Relaxed point defects in BaCd2As2 (P-3m1)

Each is one defect in a periodic cell, named by the atoms that it adds and removes. Nearby atoms may have rearranged, and its site needn't be the most stable one. Unless it was free, the lattice is the bulk crystal's, which may come from another functional.

Cd in place of one As atom (As19Ba10Cd21, charge +1), loosely relaxed in r2SCAN:
50
Lattice="6.8191 -3.937 7.7355 9.0921 0 -7.7355 4.5461 7.874 7.7355" pbc="T T T"
Cd 11.373 -1.371 -4.892
Cd 6.879 1.226 -3.034
Cd 11.575 1.151 -2.979
Cd 9.139 2.751 -2.221
As 11.345 -1.317 -2.031
Ba 4.574 -0.014 -0.039
Ba 9.068 -0.047 0.021
Ba 13.631 -0.008 0
Ba 11.41 4.023 0.078
As 13.564 -2.701 1.858
As 9.078 -2.628 2.048
As 2.281 1.293 2.049
As 6.817 1.313 2.016
As 11.351 1.303 2.008
As 13.656 5.229 2.048
As 9.081 5.24 2.062
As 15.915 1.179 2.239
Cd 15.807 -1.516 2.715
Cd 11.38 -1.329 2.839
Cd 4.577 2.658 2.844
Cd 11.356 6.545 2.845
Cd 6.818 -1.309 2.881
Cd 9.09 2.616 2.86
Cd 13.629 2.592 2.88
Cd 6.815 1.309 4.847
Cd 11.33 1.282 4.839
Cd 9.12 -2.633 4.871
Cd 9.085 5.214 4.861
Cd 4.537 5.27 4.856
Cd 13.612 5.26 4.857
Cd 15.943 1.545 5.007
As 11.442 -1.34 5.64
As 6.844 -1.283 5.683
As 4.517 2.65 5.679
As 9.069 2.603 5.685
As 13.572 2.64 5.677
As 18.237 2.714 5.719
As 6.829 6.539 5.692
As 11.347 6.552 5.652
Ba 9.105 -0.016 7.719
Ba 15.866 3.897 7.725
Ba 11.339 3.957 7.727
Ba 4.576 7.862 7.694
Ba 13.611 0.048 7.77
Ba 6.826 3.902 7.761
As 11.36 1.325 9.765
As 9.094 5.228 9.785
Cd 9.094 2.621 10.641
Cd 13.639 2.624 10.625
Cd 9.125 5.296 12.625

Cd in place of one As atom (As19Ba10Cd21, charge -1), relaxed in r2SCAN:
50
Lattice="6.8191 -3.937 7.7355 9.0921 0 -7.7355 4.5461 7.874 7.7355" pbc="T T T"
Cd 11.398 -1.309 -4.864
Cd 6.834 1.366 -2.884
Cd 11.343 1.334 -2.824
Cd 9.102 2.743 -2.153
As 11.394 -1.36 -2.071
Ba 4.581 -0.013 -0.062
Ba 9.102 0.008 -0.083
Ba 13.635 -0.005 -0.022
Ba 11.449 3.966 0.013
As 13.602 -2.675 1.902
As 2.339 1.245 1.938
As 9.093 -2.618 2.01
As 6.834 1.304 2.006
As 11.366 1.296 2.02
As 9.095 5.227 2.038
As 13.671 5.232 2.039
As 15.909 1.159 2.253
Cd 15.928 -1.569 2.765
Cd 9.098 2.611 2.841
Cd 11.374 6.575 2.845
Cd 6.819 -1.312 2.853
Cd 11.392 -1.338 2.855
Cd 4.539 2.585 2.876
Cd 13.642 2.602 2.887
Cd 6.87 1.311 4.848
Cd 11.335 1.299 4.843
Cd 9.095 5.218 4.839
Cd 9.054 -2.62 4.851
Cd 4.572 5.221 4.86
Cd 13.622 5.282 4.857
Cd 15.874 1.484 5.067
As 11.334 6.561 5.634
As 6.807 -1.306 5.668
As 11.286 -1.309 5.652
As 4.64 2.611 5.666
As 9.104 2.614 5.696
As 13.546 2.701 5.694
As 18.25 2.653 5.705
As 6.836 6.551 5.667
Ba 9.093 -0.015 7.734
Ba 13.546 0.044 7.741
Ba 6.839 3.895 7.75
Ba 15.891 3.913 7.727
Ba 11.338 3.958 7.734
Ba 4.584 7.854 7.697
As 11.348 1.299 9.781
As 9.097 5.221 9.772
Cd 9.086 2.594 10.636
Cd 13.643 2.622 10.589
Cd 9.099 5.233 12.616

Cd in place of one As atom (As19Ba10Cd21, charge -3), relaxed in r2SCAN:
50
Lattice="6.8191 -3.937 7.7355 9.0921 0 -7.7355 4.5461 7.874 7.7355" pbc="T T T"
Cd 11.39 -1.251 -4.869
Cd 11.295 1.349 -2.762
Cd 6.873 1.382 -2.795
As 11.399 -1.395 -2.084
Cd 9.097 2.621 -1.845
Ba 9.097 -0.069 -0.007
Ba 4.579 0.017 -0.038
Ba 13.625 0.011 -0.029
Ba 11.429 3.971 -0.004
As 13.632 -2.618 1.948
As 2.293 1.296 1.923
As 15.9 1.315 1.932
As 9.101 -2.66 2.033
As 6.815 1.299 2.048
As 13.657 5.27 2.041
As 11.393 1.301 2.052
As 9.099 5.24 2.053
Cd 9.109 2.608 2.796
Cd 6.815 -1.319 2.853
Cd 11.414 -1.344 2.862
Cd 4.494 2.578 2.877
Cd 13.7 2.618 2.866
Cd 11.368 6.631 2.866
Cd 15.944 -1.324 3.06
Cd 9.055 -2.603 4.859
Cd 15.893 1.22 4.933
Cd 6.865 1.332 4.864
Cd 11.363 1.32 4.854
Cd 4.568 5.249 4.859
Cd 9.087 5.23 4.851
Cd 13.606 5.269 4.862
As 18.246 2.649 5.646
As 6.803 -1.29 5.67
As 11.283 -1.294 5.654
As 4.634 2.634 5.657
As 9.108 2.623 5.676
As 13.597 2.685 5.668
As 11.313 6.54 5.658
As 6.828 6.587 5.681
Ba 6.82 -3.918 7.738
Ba 9.078 -0.006 7.738
Ba 13.576 0.037 7.729
Ba 11.36 3.934 7.71
Ba 15.923 3.884 7.687
Ba 6.828 3.963 7.724
As 11.342 1.3 9.779
As 9.099 5.24 9.754
Cd 9.037 2.59 10.597
Cd 13.64 2.616 10.597
Cd 9.107 5.219 12.602

Cd in place of one As atom (As19Ba10Cd21, charge +2, atomic moments summing to 0.4 μB), loosely relaxed in r2SCAN:
50
Lattice="6.8191 -3.937 7.7355 9.0921 0 -7.7355 4.5461 7.874 7.7355" pbc="T T T"
Cd 11.367 -1.375 -4.884
Cd 11.613 1.14 -2.975
Cd 6.708 1.184 -3.006
Cd 9.104 2.699 -2.296
As 11.343 -1.323 -2.028
Ba 9.08 -0.061 0.049
Ba 4.563 -0.012 -0.02
Ba 13.607 0.004 -0.011
Ba 11.407 3.983 0.073
As 13.595 -2.674 1.97
As 6.82 1.311 2.028
As 11.347 1.303 2.014
As 13.655 5.222 2.041
As 9.085 -2.635 2.061
As 2.286 1.299 2.061
As 9.091 5.241 2.053
As 15.917 1.242 2.17
Cd 15.866 -1.423 2.598
Cd 6.824 -1.311 2.896
Cd 11.347 -1.303 2.858
Cd 9.088 2.622 2.87
Cd 13.599 2.605 2.87
Cd 4.588 2.66 2.859
Cd 11.375 6.513 2.856
Cd 11.336 1.293 4.837
Cd 9.107 -2.645 4.879
Cd 6.823 1.296 4.852
Cd 15.919 1.61 4.88
Cd 9.087 5.224 4.86
Cd 13.634 5.248 4.851
Cd 4.548 5.257 4.859
As 6.836 -1.303 5.704
As 11.417 -1.32 5.674
As 4.526 2.645 5.688
As 9.081 2.614 5.683
As 13.592 2.625 5.683
As 18.211 2.662 5.713
As 6.831 6.54 5.698
As 11.379 6.541 5.677
Ba 9.125 0.004 7.703
Ba 6.827 3.918 7.737
Ba 11.358 3.936 7.744
Ba 15.88 3.905 7.745
Ba 4.57 7.836 7.696
Ba 13.609 0.047 7.789
As 11.37 1.323 9.776
As 9.097 5.239 9.792
Cd 9.125 2.636 10.623
Cd 13.649 2.62 10.635
Cd 9.115 5.28 12.613

Cd in place of one As atom (As19Ba10Cd21, charge -2, atomic moments summing to 0.4 μB), relaxed in r2SCAN:
50
Lattice="6.8191 -3.937 7.7355 9.0921 0 -7.7355 4.5461 7.874 7.7355" pbc="T T T"
Cd 11.388 -1.28 -4.852
Cd 6.851 1.384 -2.868
Cd 11.347 1.311 -2.745
As 11.405 -1.398 -2.067
Cd 9.122 2.665 -2.017
Ba 4.564 0.014 -0.028
Ba 9.104 -0.035 -0.034
Ba 13.631 0.006 -0.023
Ba 11.431 3.968 -0.004
As 13.598 -2.648 1.909
As 9.096 -2.643 2.026
As 2.287 1.294 1.986
As 6.823 1.307 2.03
As 11.38 1.3 2.045
As 13.657 5.259 2.043
As 15.901 1.268 2.058
As 9.099 5.231 2.052
Cd 9.105 2.61 2.832
Cd 15.881 -1.409 2.886
Cd 6.819 -1.311 2.856
Cd 11.393 -1.337 2.859
Cd 4.517 2.593 2.887
Cd 13.668 2.62 2.882
Cd 11.368 6.604 2.86
Cd 9.061 -2.61 4.856
Cd 6.873 1.327 4.861
Cd 11.351 1.316 4.857
Cd 4.575 5.244 4.861
Cd 9.093 5.233 4.854
Cd 13.604 5.289 4.865
Cd 15.872 1.335 4.995
As 6.816 -1.291 5.674
As 11.295 -1.299 5.66
As 4.647 2.631 5.667
As 9.108 2.625 5.694
As 13.566 2.708 5.68
As 18.257 2.653 5.67
As 6.835 6.576 5.679
As 11.317 6.575 5.653
Ba 6.837 -3.931 7.724
Ba 9.088 -0.004 7.745
Ba 13.588 0.04 7.719
Ba 6.832 3.932 7.746
Ba 15.906 3.884 7.698
Ba 11.349 3.956 7.722
As 11.351 1.303 9.774
As 9.096 5.24 9.767
Cd 9.064 2.595 10.62
Cd 13.642 2.619 10.595
Cd 9.118 5.222 12.612

One interstitial Cd atom (As38Ba19Cd39, charge +2), relaxed in r2SCAN:
96
Lattice="11.3652 -3.937 -7.7355 -2.273 11.811 -7.7355 13.6382 0 7.7355" pbc="T T T"
Cd 11.521 6.47 -12.676
Cd 9.091 7.865 -11.611
Cd 13.67 5.236 -10.626
Cd 9.098 5.069 -10.54
Cd 6.671 9.281 -10.533
As 13.632 2.635 -9.799
As 6.87 6.584 -9.84
As 11.336 6.594 -9.836
As 15.906 6.563 -9.791
As 9.096 2.556 -9.747
Ba 13.644 0.009 -7.764
Ba 15.894 3.921 -7.761
Ba 18.173 7.868 -7.764
Ba 9.088 -0.02 -7.74
Ba 6.815 3.928 -7.709
Ba 11.371 3.954 -7.732
Ba 4.56 7.855 -7.732
Ba 9.099 7.877 -7.663
Ba 13.649 7.878 -7.711
As 6.827 1.301 -5.675
As 15.898 1.298 -5.688
As 11.363 1.377 -5.724
As 4.549 5.236 -5.689
As 9.088 5.247 -5.685
As 13.632 5.249 -5.691
As 18.114 5.205 -5.729
As 2.332 9.147 -5.727
As 6.818 9.185 -5.686
As 11.369 9.187 -5.682
As 15.917 9.184 -5.684
As 9.122 -2.658 -5.639
As 13.591 -2.648 -5.636
As 22.726 5.286 -5.645
Cd 11.363 -1.137 -4.93
Cd 4.542 2.617 -4.867
Cd 9.076 2.639 -4.862
Cd 13.661 2.639 -4.864
Cd 18.181 2.592 -4.869
Cd 2.28 6.525 -4.875
Cd 20.298 6.46 -4.947
Cd 6.819 6.558 -4.865
Cd 11.366 6.561 -4.865
Cd 15.887 6.568 -4.869
Cd 4.573 10.51 -4.87
Cd 9.096 10.5 -4.868
Cd 6.788 -1.3 -4.848
Cd 15.944 -1.293 -4.848
Cd 18.209 -2.632 -2.869
Cd 2.275 1.316 -2.874
Cd 6.815 1.348 -2.863
Cd 15.914 1.346 -2.867
Cd 20.434 1.298 -2.872
Cd 11.367 1.355 -2.88
Cd 0.017 5.233 -2.876
Cd 13.633 5.247 -2.869
Cd 18.153 5.23 -2.891
Cd 4.552 5.256 -2.873
Cd 9.096 5.253 -2.866
Cd 6.817 9.179 -2.867
Cd 11.362 9.184 -2.871
Cd 15.886 9.175 -2.868
Cd 13.792 -2.524 -2.793
As 11.371 -1.345 -2.09
As 0.006 2.625 -2.053
As 4.545 2.638 -2.051
As 6.825 6.561 -2.055
As 11.373 6.562 -2.053
As 15.925 6.559 -2.055
As 9.089 10.498 -2.056
As 13.641 10.5 -2.053
As 6.764 -1.273 -2.012
As 15.98 -1.269 -2.01
As 20.464 -1.313 -2.047
As 9.101 2.622 -2.049
As 13.642 2.621 -2.05
As 18.198 2.64 -2.049
Ba 4.535 0.019 -0.008
Ba 9.091 0.016 0.026
Ba 13.647 0.014 0.033
Ba 18.201 0.016 0.022
Ba 6.816 3.941 -0.009
Ba 11.365 3.937 -0.001
Ba 15.913 3.934 0.008
Ba 9.085 7.862 -0.036
Ba 13.641 7.859 -0.028
As 9.089 5.255 2.048
As 13.63 5.253 2.048
As 6.807 1.316 2.052
As 11.358 1.312 2.051
As 15.907 1.313 2.053
Cd 15.914 -1.306 2.864
Cd 9.099 2.628 2.866
Cd 13.635 2.621 2.864
Cd 11.365 6.519 2.88
Cd 11.365 1.313 4.862
Ba 13.633 -0.004 7.658

As in place of one Cd atom (As39Ba19Cd37, charge +1), relaxed in r2SCAN:
95
Lattice="11.3652 -3.937 -7.7355 -2.273 11.811 -7.7355 13.6382 0 7.7355" pbc="T T T"
Cd 11.356 6.534 -12.578
Cd 9.096 5.243 -10.595
Cd 13.665 5.25 -10.592
Cd 6.784 9.164 -10.558
As 9.103 2.63 -9.783
As 13.655 2.631 -9.784
As 11.382 6.548 -9.774
As 6.823 6.554 -9.778
As 15.934 6.564 -9.776
Ba 9.08 0.005 -7.778
Ba 13.665 0.01 -7.778
Ba 6.819 3.933 -7.732
Ba 11.384 3.936 -7.742
Ba 15.926 3.935 -7.734
Ba 4.541 7.866 -7.719
Ba 9.103 7.859 -7.73
Ba 13.66 7.863 -7.716
Ba 18.191 7.872 -7.748
As 13.578 -2.592 -5.652
As 11.365 1.223 -5.656
As 6.82 1.305 -5.69
As 15.914 1.31 -5.684
As 4.548 5.246 -5.678
As 9.103 5.224 -5.683
As 13.639 5.229 -5.679
As 22.734 5.247 -5.687
As 18.199 5.259 -5.682
As 2.268 9.199 -5.674
As 6.822 9.176 -5.686
As 11.371 9.177 -5.688
As 15.93 9.181 -5.682
As 9.166 -2.585 -5.649
Cd 4.548 2.622 -4.872
Cd 18.195 2.63 -4.863
Cd 2.277 6.563 -4.867
Cd 6.83 6.552 -4.866
Cd 11.372 6.552 -4.865
Cd 15.925 6.552 -4.86
Cd 4.557 10.495 -4.862
Cd 9.099 10.494 -4.875
Cd 6.813 -1.293 -4.846
As 11.382 -1.311 -4.837
Cd 15.926 -1.293 -4.847
Cd 9.071 2.616 -4.845
Cd 13.671 2.615 -4.844
Cd 20.48 6.54 -4.846
Cd 18.2 -2.634 -2.862
Cd 2.279 1.312 -2.872
Cd 6.82 1.318 -2.86
Cd 15.924 1.316 -2.857
Cd 20.46 1.314 -2.867
Cd 18.179 5.245 -2.858
Cd 0.01 5.255 -2.87
Cd 4.56 5.254 -2.866
Cd 9.1 5.266 -2.859
Cd 13.643 5.264 -2.858
Cd 6.829 9.185 -2.866
Cd 11.37 9.186 -2.87
Cd 15.908 9.18 -2.861
Cd 13.687 -2.651 -2.82
Cd 11.369 1.36 -2.821
As 11.373 -1.315 -2.071
As 20.467 -1.313 -2.053
As 0.012 2.629 -2.054
As 4.56 2.625 -2.051
As 9.101 10.5 -2.055
As 13.649 10.5 -2.051
As 6.816 -1.307 -2.042
As 15.932 -1.315 -2.045
As 9.096 2.637 -2.046
As 13.653 2.636 -2.044
As 18.193 2.625 -2.047
As 6.831 6.567 -2.049
As 11.376 6.569 -2.047
As 15.92 6.564 -2.045
Ba 4.555 -0.006 -0.012
Ba 9.094 0.002 0.006
Ba 13.649 -0.001 0.007
Ba 18.191 -0.004 0
Ba 6.824 3.947 0.004
Ba 15.921 3.941 0.009
Ba 11.369 3.952 0.014
Ba 9.096 7.87 -0.003
Ba 13.647 7.872 0
Ba 11.37 11.791 -0.042
As 11.362 1.309 2.046
As 15.913 1.306 2.049
As 6.805 1.305 2.053
As 9.092 5.249 2.056
As 13.642 5.249 2.054
Cd 15.921 -1.317 2.865
Cd 9.092 2.623 2.863
Cd 13.643 2.623 2.862
Cd 11.372 6.557 2.866
Cd 11.373 1.313 4.861

One Ba vacancy (As38Ba18Cd38, charge -2), relaxed in r2SCAN:
94
Lattice="11.3652 -3.937 -7.7355 -2.273 11.811 -7.7355 13.6382 0 7.7355" pbc="T T T"
Cd 11.312 6.585 -12.638
Cd 9.087 5.232 -10.607
Cd 13.622 5.262 -10.595
Cd 6.801 9.198 -10.607
As 13.637 2.623 -9.785
As 6.82 6.565 -9.764
As 11.365 6.563 -9.765
As 15.923 6.563 -9.79
As 9.099 2.606 -9.748
Ba 9.131 -0.079 -7.731
Ba 13.592 -0.073 -7.738
Ba 6.826 3.927 -7.732
Ba 11.361 3.928 -7.736
Ba 15.914 3.937 -7.741
Ba 4.527 7.88 -7.74
Ba 9.092 7.877 -7.743
Ba 13.648 7.881 -7.739
Ba 18.272 7.874 -7.742
As 9.093 -2.635 -5.655
As 13.625 -2.633 -5.662
As 6.818 1.299 -5.676
As 11.36 1.293 -5.675
As 15.902 1.302 -5.692
As 4.537 5.242 -5.679
As 9.088 5.246 -5.677
As 13.635 5.247 -5.687
As 22.727 5.245 -5.656
As 18.194 5.251 -5.685
As 2.252 9.19 -5.674
As 6.802 9.175 -5.712
As 11.363 9.186 -5.706
As 15.932 9.175 -5.721
Cd 11.364 -1.379 -4.906
Cd 6.846 -1.343 -4.858
Cd 15.879 -1.339 -4.866
Cd 4.529 2.605 -4.869
Cd 9.09 2.614 -4.876
Cd 13.636 2.618 -4.883
Cd 18.187 2.625 -4.885
Cd 22.739 2.651 -4.861
Cd 2.258 6.561 -4.875
Cd 6.813 6.565 -4.869
Cd 11.367 6.586 -4.873
Cd 15.923 6.569 -4.882
Cd 20.512 6.587 -4.906
Cd 4.542 10.493 -4.878
Cd 9.086 10.493 -4.86
Cd 13.644 -2.62 -2.878
Cd 18.188 -2.62 -2.86
Cd 6.806 1.303 -2.856
Cd 11.363 1.286 -2.865
Cd 15.917 1.307 -2.869
Cd 20.472 1.311 -2.864
Cd -0.01 5.221 -2.877
Cd 4.543 5.248 -2.853
Cd 9.094 5.254 -2.855
Cd 13.639 5.259 -2.862
Cd 18.201 5.267 -2.869
Cd 6.851 9.212 -2.872
Cd 15.884 9.215 -2.879
Cd 2.217 1.286 -2.832
Cd 11.365 9.251 -2.832
As 20.478 -1.318 -2.064
As 0.003 2.628 -2.081
As 4.536 2.622 -2.053
As 9.095 2.625 -2.052
As 13.641 2.627 -2.062
As 18.193 2.63 -2.059
As 11.37 6.58 -2.063
As 15.911 6.574 -2.062
As 9.104 10.505 -2.075
As 13.636 10.507 -2.083
As 6.798 -1.302 -2.017
As 11.367 -1.314 -2.032
As 15.927 -1.302 -2.026
As 6.828 6.571 -2.047
Ba 4.458 -0.002 0.004
Ba 9.082 -0.009 0.001
Ba 13.637 -0.004 0.004
Ba 18.203 -0.008 0.002
Ba 6.815 3.936 0.002
Ba 11.368 3.945 -0.003
Ba 15.903 3.945 -0.006
Ba 9.138 7.946 0
Ba 13.599 7.952 -0.007
As 11.365 1.309 2.027
As 15.909 1.308 2.026
As 9.093 5.25 2.047
As 13.63 5.266 2.01
As 6.807 1.309 2.052
Cd 15.928 -1.325 2.869
Cd 9.108 2.611 2.857
Cd 13.643 2.64 2.869
Cd 11.417 1.288 4.9

One Cd vacancy (As38Ba19Cd37, charge -2), relaxed in r2SCAN:
94
Lattice="11.3652 -3.937 -7.7355 -2.273 11.811 -7.7355 13.6382 0 7.7355" pbc="T T T"
Cd 11.411 6.592 -12.624
Cd 6.998 9.297 -10.724
Cd 11.359 1.31 -10.567
Cd 9.093 5.268 -10.58
Cd 13.606 5.255 -10.585
As 9.1 2.621 -9.76
As 13.632 2.62 -9.762
As 6.835 6.598 -9.792
As 11.357 6.606 -9.8
As 15.897 6.567 -9.769
Ba 4.576 7.888 -7.753
Ba 6.832 3.947 -7.723
Ba 15.891 3.93 -7.707
Ba 11.355 3.961 -7.708
Ba 9.089 7.885 -7.734
Ba 13.602 7.9 -7.748
Ba 18.17 7.872 -7.69
Ba 11.365 -3.886 -7.612
Ba 9.132 -0.02 -7.616
Ba 13.59 -0.027 -7.614
As 13.673 -2.651 -5.686
As 9.051 -2.647 -5.682
As 6.816 1.314 -5.656
As 15.895 1.298 -5.656
As 11.357 1.357 -5.682
As 4.545 5.242 -5.672
As 18.153 5.217 -5.668
As 22.725 5.246 -5.657
As 9.071 5.284 -5.659
As 13.632 5.288 -5.674
As 2.293 9.15 -5.679
As 6.813 9.191 -5.653
As 15.866 9.194 -5.673
As 11.349 9.196 -5.649
Cd 6.823 -1.359 -4.883
Cd 15.902 -1.374 -4.879
Cd 9.138 2.648 -4.881
Cd 13.584 2.65 -4.882
Cd 18.165 2.601 -4.854
Cd 2.28 6.547 -4.852
Cd 15.903 6.577 -4.86
Cd 20.414 6.592 -4.881
Cd 4.543 10.494 -4.851
Cd 4.558 2.62 -4.842
Cd 22.729 2.63 -4.846
Cd 6.808 6.574 -4.848
Cd 11.358 6.573 -4.848
Cd 9.087 10.502 -4.837
Cd 13.46 -2.519 -2.992
Cd 11.363 1.117 -2.989
Cd 18.168 -2.6 -2.839
Cd 2.271 1.323 -2.826
Cd 6.828 1.311 -2.843
Cd 15.892 1.308 -2.847
Cd 20.465 1.314 -2.83
Cd 4.535 5.247 -2.833
Cd 9.083 5.226 -2.843
Cd 13.645 5.236 -2.849
Cd 18.209 5.263 -2.849
Cd 6.815 9.197 -2.832
Cd 11.363 9.198 -2.824
Cd 15.925 9.219 -2.845
As 6.86 -1.316 -2.06
As 15.883 -1.311 -2.051
As 13.618 2.615 -2.053
As 20.466 -1.306 -2.012
As 0.002 2.629 -2.023
As 4.54 2.634 -2.017
As 9.117 2.608 -2.049
As 18.191 2.633 -2.033
As 6.817 6.566 -2.02
As 11.366 6.562 -2.026
As 15.92 6.576 -2.039
As 9.096 10.509 -2.007
As 13.636 10.513 -2.013
As 11.373 -1.301 -1.87
Ba 4.57 -0.002 0.028
Ba 9.098 0.001 0.004
Ba 13.638 0.008 0.008
Ba 18.176 0.005 0.016
Ba 6.818 3.918 0.021
Ba 11.364 3.91 -0.007
Ba 15.901 3.932 -0.001
Ba 9.094 7.88 0.036
Ba 13.635 7.881 0.024
As 6.851 1.305 2.077
As 11.369 1.312 2.085
As 15.91 1.318 2.079
As 9.09 5.241 2.072
As 13.63 5.244 2.064
Cd 15.894 -1.307 2.898
Cd 9.106 2.619 2.899
Cd 13.641 2.625 2.893
Cd 11.366 1.32 4.913
